Computed properties of Hf2FeCd (P4/mmm)

This crystal was built from Sc2FeIn (P4/mmm; itself a constructed crystal) by replacing Sc by Hf, then replacing In by Cd. Relaxed with PBEsol (GPAW) in place of PBEsol (VASP), this cell has proportions that differ by 6%, so its geometry is uncertain.

Method
VASP relaxed the cell in PBEsol, with PBE PAW potentials (Fe, Cd, Hf_pv), a 450 eV cutoff, Gaussian smearing of 0.1 eV. A copy was also relaxed with the machine-learned potential PET-OMat-S and LDA (GPAW).

Computing times, on virtual CPUs of a shared Intel Xeon server
Method | k-points | One run
PBEsol (VASP) | 13×13×5 | not given
LDA (GPAW) | 13×13×5 | 3.1 min on 2 CPUs
RPA@r2SCAN (VASP) | n/a | not given
PET-OMat-S | n/a | under 1 s on 1 CPU
PBEsol+DMFT (w2dynamics) | 18×18×8 | not given
One run is the wall time to compute the 4-atom cell from scratch, at fixed geometry with those k-points, plus any analysis of its bands, orbitals and charges, which differs between methods. The RPA's time for a cell covers about twenty starts of its program, on the primitive cell and several k-meshes, which count as one run. DMFT's k-points and times are for primitive cells, which can have fewer atoms, and one run covers its bands and all the iterations of its loop.

PBEsol: This metal's shear constants change too much with the k-mesh or smearing to give. The properties listed below are for a state with no moment on Fe. Bulk Hf2FeCd was computed without spin, since parallel spins gain little or nothing in it. At its relaxed geometry under PBEsol, an antiparallel start keeps its moments and ends about 10 meV per magnetic atom lower, which may be the k-mesh's error, so whether it is magnetic is left open. The Fermi velocity is from interpolated bands, which at times puts it 10 to 20% too low. The density of states is a broadened average over interpolated bands, and can be 20% or more from the value at the Fermi level itself.

Properties
Property | PBEsol | PET-OMat-S | LDA
Formation energy (eV/atom) | −0.167 | −0.135 | −0.212
Volume per atom (Å³) | 17.69 | 18.54 | 17.15
Bulk modulus (GPa) | 123 | 104 | n/a
Density of states at E_F (states/eV per atom) | 1.01 | n/a | 0.99
Highest phonon at Γ (cm⁻¹) | 173 | 161 | n/a
Mean Fermi velocity (10⁵ m/s) | 2.9 | n/a | 2.9

It has no band gap in PBEsol, and the states at the Fermi level are mainly Hf d and Fe d. rSCAN in the program VASP has no result, as it relaxes the parent to another structure. mBEEF in the program VASP has no result, as it relaxes the parent to another structure. Dynamical mean-field theory (PBEsol+DMFT in w2dynamics; U = 6.6 eV and J = 0.82 eV on Fe d) describes the paramagnet at 600 K. Such results depend on U and J. The paramagnet is a Fermi liquid. It has a mass enhancement of 1.3 and no large unscreened d moment.

Stability
At 0 K, PBEsol finds no imaginary vibration at the zone centre. The RPA's numerical error is about 5 meV per atom in a crystal with a clear gap and 15 in one without, or at times three times that, so it doesn't resolve smaller differences. Its formation energies count from magnetic elements whose own energies can be 0.1 to 0.2 eV per atom off. In RPA@r2SCAN (VASP), at the PBEsol geometry and so with some strain energy, this crystal's formation energy from the elements is −0.061 eV/atom.

Structure
The crystal is tetragonal (P4/mmm). Its primitive cell in fractional coordinates:
a, b, c = 3.047, 3.047, 7.622 Å; α, β, γ = 90°, 90°, 90°
Hf 0 0 0.2052
Hf 0 0 0.7948
Fe 0.5 0.5 0
Cd 0.5 0.5 0.5